Relaxed surfaces of N8MgSc5V2Li (R3m)

Miller indices refer to the conventional cell with roughly a = 3.2 Å, c = 63.1 Å. A slab's termination, or an adsorbate's site, needn't be the most stable one. Unless it was free, the lattice is the bulk crystal's, which may come from another functional.

A (0001) slab (4 Li, 4 Mg, 32 N, 20 Sc and 8 V atoms, net moment 8.1 μB), relaxed in r2SCAN with the first 35 atoms held:
68
Lattice="5.5196 0 0 -0.0346 6.3769 0 0 0 34.3957" pbc="T T F"
Sc 1.824 3.103 11.544
Sc 4.592 1.507 11.575
Sc 4.57 4.708 11.587
N 0.909 1.519 12.849
N 3.653 3.112 12.857
N 0.891 4.707 12.854
N 3.639 6.302 12.852
Sc 2.744 1.518 14.141
Sc 5.5 3.112 14.147
Sc 2.724 4.707 14.143
Sc -0.033 6.301 14.147
N 4.587 1.52 15.447
N 1.816 3.114 15.448
N 4.569 4.709 15.448
N 1.799 6.303 15.446
Sc 0.906 1.521 16.738
Sc 3.657 3.115 16.736
Sc 0.888 4.708 16.738
Sc 3.64 6.303 16.736
N 2.746 1.521 18.042
N 5.497 3.116 18.042
N 2.728 4.71 18.042
N 5.48 6.304 18.042
Sc 4.585 1.522 19.331
Sc 1.817 3.116 19.331
Sc 4.568 4.71 19.331
Sc 1.8 6.304 19.331
N 0.905 1.523 20.638
N 3.657 3.117 20.638
N 0.888 4.711 20.638
N 3.64 6.305 20.638
Sc 2.745 1.523 21.927
Sc 5.496 3.117 21.929
Sc 2.728 4.711 21.926
Sc 5.48 6.305 21.927
Li 0.06 2.998 7.056
Li 2.82 4.795 7.062
Li 2.791 1.535 7.292
Li 0.005 6.261 7.296
N 4.641 1.563 8.043
N 1.872 3.222 7.966
N 4.635 4.572 7.967
N 1.858 6.232 8.041
V 3.954 3.31 9.017
V 1.178 4.478 9.008
V 3.546 0.009 9.188
V 0.79 1.419 9.182
N 2.737 1.461 10.295
N 0.009 3.134 10.259
N 2.758 4.676 10.26
N 5.466 6.347 10.306
Sc 1.783 6.29 11.583
N 4.585 1.525 23.23
N 1.816 3.119 23.23
N 4.568 4.713 23.23
N 1.799 6.307 23.23
Mg 0.906 1.523 24.232
Mg 3.656 3.117 24.232
Mg 0.888 4.712 24.232
Mg 3.639 6.306 24.232
N 0.906 1.521 26.414
N 3.657 3.116 26.414
N 0.888 4.709 26.413
N 3.639 6.304 26.413
V 2.746 1.517 26.753
V 5.497 3.111 26.753
V 2.729 4.705 26.752
V 5.48 6.299 26.752
